Relaxed structures: amorphous SiO2/HfO2 with an oxide layer of 75% Ce and 25% Zr

Each slab has the added oxide between SiO2 below and HfO2 above. Learned potentials melted, quenched and relaxed it. DFT then relaxed only its middle, for up to 12 steps.

A slab (Ce6Hf24O112Si24Zr2), relaxed in r2SCAN:
168
Lattice="10.5 0 0 0 10.5 0 0 0 30" pbc="T T F"
O 0.847 8.879 5.355
O 0.932 1.259 5.571
O 0.265 6.257 5.682
O 2.784 7.264 5.698
Si 1.23 7.497 6.125
Si 0.783 10.255 6.206
O 1.045 3.868 6.276
O 8.918 4.305 6.344
O 5.348 8.243 6.308
O 4.71 5.647 6.435
Si 10.377 4.962 6.589
Si 4.135 7.156 6.554
Si 1.398 2.364 6.7
O 9.794 10.191 6.803
O 8.168 1.87 6.926
O 2.973 2.084 7.002
O 4.761 0.127 7.092
O 6.418 3.913 7.122
O 2.071 10.156 7.225
Si 7.937 3.423 7.299
O 7.31 9.97 7.307
Si 5.804 9.42 7.376
Si 8.584 0.428 7.55
Si 3.33 0.616 7.631
Si 5.347 4.935 7.751
O 1.03 7.616 7.755
O 0.608 2.029 8.081
O 3.703 7.353 8.113
O 10.328 5.417 8.151
O 4.253 4.157 8.66
O 5.888 6.121 8.773
O 8.192 3.64 8.873
Si 0.256 6.779 8.92
O 5.713 8.797 8.879
O 9.165 0.664 9.072
O 3.46 0.611 9.239
Si 4.938 7.411 9.17
Si 10.472 1.563 9.488
O 9.5 7.363 9.807
O 1.371 6.258 10.014
O 5.563 2.733 10.155
Si 4.238 3.652 10.198
O 1.086 0.776 10.348
O 10.123 2.865 10.366
Si 8.708 3.629 10.4
Si 2.674 1.112 10.553
O 2.966 2.728 10.6
O 4.629 7.483 10.735
O 8.801 5.125 10.982
O 6.41 0.415 11.126
O 4.382 4.913 11.24
Si 6.358 2.016 11.35
Si 9.194 6.657 11.287
O 7.786 2.752 11.401
Si 1.401 6.013 11.641
O 3.168 0.282 11.835
Si 4.242 6.372 11.941
O 0.062 6.795 12.125
O 1.441 4.534 12.241
O 2.711 6.777 12.228
Ce 5.706 9.294 12.247
O 8.084 7.292 12.292
O 5.459 2.317 12.659
O 5.225 6.956 13.072
O 7.511 9.48 13.282
Si 8.16 8.076 13.774
Ce 2.231 0.287 13.914
O 1.206 1.95 13.878
O 4.843 10.456 13.851
Si 5.216 1.556 14.062
Ce 1.908 4.099 14.337
O 3.872 4.842 14.339
O 9.635 8.101 14.417
O 1.662 8.627 14.597
O 3.821 2.097 14.708
O 0.832 5.962 14.702
O 6.544 1.793 14.906
Si 0.528 7.501 15.04
O 7.218 7.552 14.988
Ce 5.424 5.877 15.347
O 7.272 4.775 15.82
O 3.797 7.199 16.097
O 2.501 0.258 16.154
O 7.985 10.097 16.412
O 2.003 3.339 16.668
O 0.581 7.675 16.678
Ce 7.313 1.513 16.828
Zr 3.609 2.008 16.821
Ce 2.669 8.688 16.79
O 9.436 3.813 17.027
Zr 7.706 8.214 17.005
O 5.183 0.473 17.139
O 5.084 3.323 17.109
Si 8.232 4.932 17.112
O 8.824 6.482 17.278
O 6.113 6.94 17.262
Hf 0.645 3.772 18.206
O 1.651 5.609 18.369
O 7.303 4.624 18.465
O 8.9 1.317 18.636
O 1.067 1.744 18.719
O 9.194 8.771 18.68
O 6.573 8.939 18.719
O 1.305 9.008 18.713
Hf 0.092 7.02 18.797
O 3.968 8.814 18.813
O 3.835 1.832 18.92
O 6.422 1.811 18.944
O 4.354 5.389 18.959
Hf 5.287 7.182 19.097
Hf 5.275 0.079 19.193
Hf 10.476 0.079 19.175
Hf 5.337 3.585 19.17
O 9.862 5.182 19.192
O 1.544 3.72 20.152
Hf 2.693 5.415 20.243
O 6.835 6.895 20.279
Hf 7.903 1.82 20.395
Hf 2.454 1.906 20.397
Hf 8.203 5.131 20.353
O 1.474 7.097 20.407
Hf 7.936 8.751 20.367
Hf 2.573 8.861 20.411
O 6.752 0.004 20.634
O 1.423 0.109 20.66
O 6.731 3.619 20.651
O 9.29 7.121 20.747
O 3.971 0.028 20.795
O 3.975 3.552 20.799
O 3.998 7.155 20.809
O 9.29 10.476 20.819
O 9.23 3.377 20.86
O 2.851 1.795 22.475
O 8.098 1.793 22.472
O 2.846 5.287 22.477
O 8.095 5.287 22.479
O 2.849 8.786 22.479
O 8.097 8.784 22.477
O 0.123 1.79 22.672
O 5.375 1.788 22.667
O 0.121 5.289 22.681
O 5.372 5.287 22.674
O 0.123 8.786 22.675
O 5.373 8.787 22.672
Hf 4.261 0.038 22.961
Hf 9.511 0.038 22.959
Hf 4.257 3.537 22.96
Hf 9.508 3.538 22.964
Hf 4.258 7.036 22.961
Hf 9.508 7.038 22.967
Hf 1.595 1.789 24.059
Hf 6.845 1.789 24.056
Hf 1.594 5.287 24.064
Hf 6.843 5.287 24.062
Hf 1.594 8.786 24.062
Hf 6.843 8.786 24.06
O 2.888 0.04 24.431
O 8.137 0.041 24.426
O 2.886 3.537 24.434
O 8.137 3.537 24.436
O 2.885 7.037 24.432
O 8.135 7.038 24.437
O 0.448 0.039 24.485
O 5.698 0.04 24.485
O 0.446 3.536 24.491
O 5.696 3.537 24.485
O 0.445 7.04 24.495
O 5.695 7.038 24.488
